Relaxed surfaces of Si3Co2Fe (Cmmm)

Miller indices refer to the conventional cell with roughly a = 3.9 Å, b = 11.7 Å, c = 2.8 Å. A slab's termination, or an adsorbate's site, needn't be the most stable one. Unless it was free, the lattice is the bulk crystal's, which may come from another functional.

A (010) slab (4 Co, 2 Fe and 6 Si atoms, net moment 2.9 μB), relaxed in r2SCAN:
12
Lattice="2.7519 0 0 0 3.8744 0 0 0 23.9453" pbc="T T F"
Si 0 1.937 7.054
Co 1.376 0 7.205
Si 0 0 9.029
Fe 1.376 1.937 9.101
Co 1.376 0 11.02
Si 0 1.937 10.985
Co 1.376 1.937 12.925
Si 0 0 12.96
Fe 1.376 0 14.844
Si 0 1.937 14.916
Co 1.376 1.937 16.74
Si 0 0 16.891

A (100) slab (12 Co, 6 Fe and 18 Si atoms, net moment 8.5 μB), relaxed in r2SCAN:
36
Lattice="2.7519 0 0 0 11.6909 0 0 0 23.8261" pbc="T T F"
Si 0 0 7.017
Si 0 3.91 6.975
Si 0 7.781 6.975
Co 1.376 1.942 7.151
Fe 1.376 5.845 7.194
Co 1.376 9.749 7.151
Si 0 1.928 8.981
Co 1.376 3.857 9.032
Si 0 5.845 9.008
Co 1.376 7.834 9.032
Si 0 9.763 8.981
Fe 1.376 0 9.066
Co 1.376 1.97 10.941
Si 0 3.918 10.942
Fe 1.376 5.845 10.946
Si 0 7.773 10.942
Co 1.376 9.721 10.941
Si 0 0 10.963
Fe 1.376 0 12.881
Si 0 1.928 12.884
Co 1.376 3.875 12.885
Si 0 5.845 12.863
Co 1.376 7.815 12.885
Si 0 9.763 12.884
Si 0 0 14.818
Co 1.376 1.988 14.794
Si 0 3.918 14.845
Fe 1.376 5.845 14.761
Si 0 7.773 14.845
Co 1.376 9.703 14.794
Fe 1.376 0 16.632
Co 1.376 3.903 16.675
Co 1.376 7.788 16.675
Si 0 5.845 16.809
Si 0 1.935 16.851
Si 0 9.756 16.851

A (131) slab (12 Co, 6 Fe and 18 Si atoms, net moment 11 μB), relaxed in r2SCAN:
36
Lattice="4.7523 0 0 0.0142 6.745 0 0 0 23.8931" pbc="T T F"
Si 1.542 1.139 7.035
Si 3.106 5.638 7.013
Fe 2.339 3.38 7.139
Si 4.715 3.369 7.068
Co 3.927 1.094 7.2
Co 0.723 5.67 7.197
Si 4.695 0.029 9.041
Si 3.124 2.257 9.006
Si 1.541 4.489 8.988
Co 2.312 0.001 9.076
Fe 0.751 2.255 9.107
Co 3.916 4.516 9.087
Si 1.544 1.145 10.987
Fe 3.916 1.143 10.996
Co 2.338 3.409 10.999
Si 4.712 3.376 10.972
Co 0.759 5.621 10.965
Si 3.137 5.656 10.982
Fe 2.345 0.034 12.897
Si 4.717 0.032 12.906
Co 0.763 2.301 12.928
Si 3.138 2.266 12.911
Si 1.563 4.546 12.921
Co 3.937 4.512 12.895
Co 3.949 1.175 14.817
Co 2.359 3.405 14.806
Fe 0.772 5.666 14.786
Si 1.566 1.147 14.852
Si 4.734 3.433 14.905
Si 3.151 5.664 14.887
Co 2.334 0.083 16.693
Co 0.799 2.252 16.696
Fe 3.936 4.542 16.754
Si 1.56 4.553 16.825
Si 4.718 0.038 16.858
Si 3.169 2.284 16.88

A (151) slab (14 Co, 7 Fe and 21 Si atoms, net moment 9.4 μB), relaxed in r2SCAN:
42
Lattice="4.7523 0 0 1.6077 8.1012 0 0 0 24.9759" pbc="T T F"
Si 1.549 6.307 7.139
Co 3.942 6.361 7.271
Si 3.13 0.357 7.594
Fe 0.743 0.372 7.717
Si 1.518 2.554 8.101
Co 3.88 2.508 8.3
Si 4.735 4.677 8.533
Co 2.333 4.666 8.745
Si 3.145 6.883 9.275
Fe 5.543 6.855 9.346
Si 4.702 0.959 9.781
Co 2.331 0.951 9.867
Co 0.75 3.143 10.326
Si 3.128 3.16 10.344
Si 1.574 5.3 10.86
Fe 3.95 5.325 10.88
Co 2.348 7.524 11.44
Si 4.727 7.489 11.414
Co 3.917 1.58 11.937
Si 1.539 1.623 11.966
Fe 2.348 3.776 12.488
Si 4.724 3.776 12.488
Si 3.157 5.929 13.009
Co 5.531 5.971 13.039
Co 2.347 0.028 13.535
Si 4.721 0.062 13.562
Fe 0.746 2.227 14.096
Si 3.122 2.251 14.116
Si 1.567 4.391 14.632
Co 3.946 4.408 14.65
Co 2.364 6.6 15.109
Si 4.746 6.592 15.195
Fe 3.904 0.696 15.63
Si 1.551 0.668 15.701
Co 2.363 2.885 16.231
Si 4.713 2.874 16.443
Co 5.568 5.043 16.676
Si 3.177 4.997 16.875
Fe 3.953 7.179 17.259
Si 1.566 7.194 17.382
Co 0.754 1.19 17.705
Si 3.146 1.245 17.837
